Relaxed structures from a DFT study of gaseous GeH3(NEt2); name: (diethylamino)germane

They can include metastable forms and fragments. An ion may have rearranged or come apart. Learned potentials proposed many of the starting structures.

The neutral form of GeH3(NEt2) (4 C, 1 Ge, 13 H and 1 N atoms, singlet), relaxed in ωB97X-D3(BJ):
19
pbc="F F F"
Ge -1.216 1.395 -0.325
H -1.839 1.339 -1.729
H -0.148 2.513 -0.273
H -2.295 1.711 0.722
C -0.144 0.146 2.406
C 0.431 -0.405 1.106
N -0.493 -0.269 -0.013
C -0.108 -1.031 -1.197
C 1.144 -0.535 -1.927
H -0.28 1.239 2.364
H -1.122 -0.311 2.623
H 0.537 -0.063 3.245
H 0.646 -1.482 1.235
H 1.409 0.084 0.911
H -0.96 -1.032 -1.897
H 0.038 -2.083 -0.891
H 2.031 -0.559 -1.276
H 1.011 0.503 -2.276
H 1.357 -1.161 -2.808

The cation of GeH3(NEt2) (4 C, 1 Ge, 13 H and 1 N atoms, charge +1, doublet), relaxed in ωB97X-D3(BJ):
19
pbc="F F F"
Ge -0.942 1.741 -0.18
H -1.327 1.843 -1.649
H 0.287 2.545 0.223
H -2.109 1.817 0.796
C 0.31 0.215 2.335
C 0.06 -0.74 1.182
N -0.369 -0.116 -0.052
C -0.335 -0.929 -1.254
C 0.929 -0.6 -2.065
H 1.123 0.92 2.108
H -0.595 0.777 2.609
H 0.611 -0.365 3.22
H -0.73 -1.479 1.431
H 0.954 -1.347 0.945
H -1.234 -0.701 -1.849
H -0.353 -1.992 -0.969
H 1.839 -0.816 -1.485
H 0.946 0.454 -2.379
H 0.937 -1.226 -2.969

The neutral form of GeH2(NEt2) (4 C, 1 Ge, 12 H and 1 N atoms, doublet), relaxed in ωB97X-D3(BJ):
18
pbc="F F F"
Ge 2.375 0.388 -0.615
H 2.472 0.582 -2.154
H 2.888 1.654 0.126
C -0.507 -1.94 -0.578
C -0.273 -0.519 -1.092
N 0.58 0.306 -0.246
C 0.124 0.542 1.119
C -1.205 1.292 1.183
H 0.453 -2.46 -0.426
H -1.052 -1.946 0.378
H -1.103 -2.518 -1.302
H 0.19 -0.562 -2.091
H -1.245 -0.012 -1.233
H 0.041 -0.404 1.688
H 0.898 1.139 1.628
H -2.036 0.693 0.78
H -1.149 2.23 0.609
H -1.453 1.537 2.228

The cation of GeH2(NEt2) (4 C, 1 Ge, 12 H and 1 N atoms, charge +1, singlet), relaxed in ωB97X-D3(BJ):
18
pbc="F F F"
Ge -1.96 -0.031 0.631
H -2.489 1.248 1.239
H -2.721 -1.343 0.646
C -0.023 2.356 0.22
C 0.512 1.039 -0.308
N -0.414 -0.1 -0.148
C 0.069 -1.388 -0.703
C 1.2 -2.002 0.11
H 0.721 3.144 0.038
H -0.2 2.325 1.308
H -0.951 2.66 -0.291
H 1.451 0.777 0.202
H 0.736 1.115 -1.384
H 0.384 -1.195 -1.741
H -0.783 -2.083 -0.753
H 0.888 -2.18 1.151
H 2.101 -1.372 0.116
H 1.48 -2.97 -0.332

The anion of GeH2(NEt2) (4 C, 1 Ge, 12 H and 1 N atoms, charge -1, singlet), relaxed in ωB97X-D3(BJ):
18
pbc="F F F"
Ge -1.463 1.102 1.211
H -0.604 2.337 0.583
H -2.657 1.297 0.151
C -1 0.181 -2.1
C 0.053 -0.09 -1.029
N -0.52 -0.337 0.277
C 0.391 -1.054 1.146
C 1.674 -0.304 1.546
H -1.717 -0.656 -2.153
H -1.569 1.09 -1.857
H -0.527 0.311 -3.091
H 0.642 -0.983 -1.339
H 0.771 0.765 -1.031
H 0.684 -2.017 0.668
H -0.156 -1.313 2.069
H 1.414 0.644 2.045
H 2.294 -0.064 0.666
H 2.289 -0.908 2.239
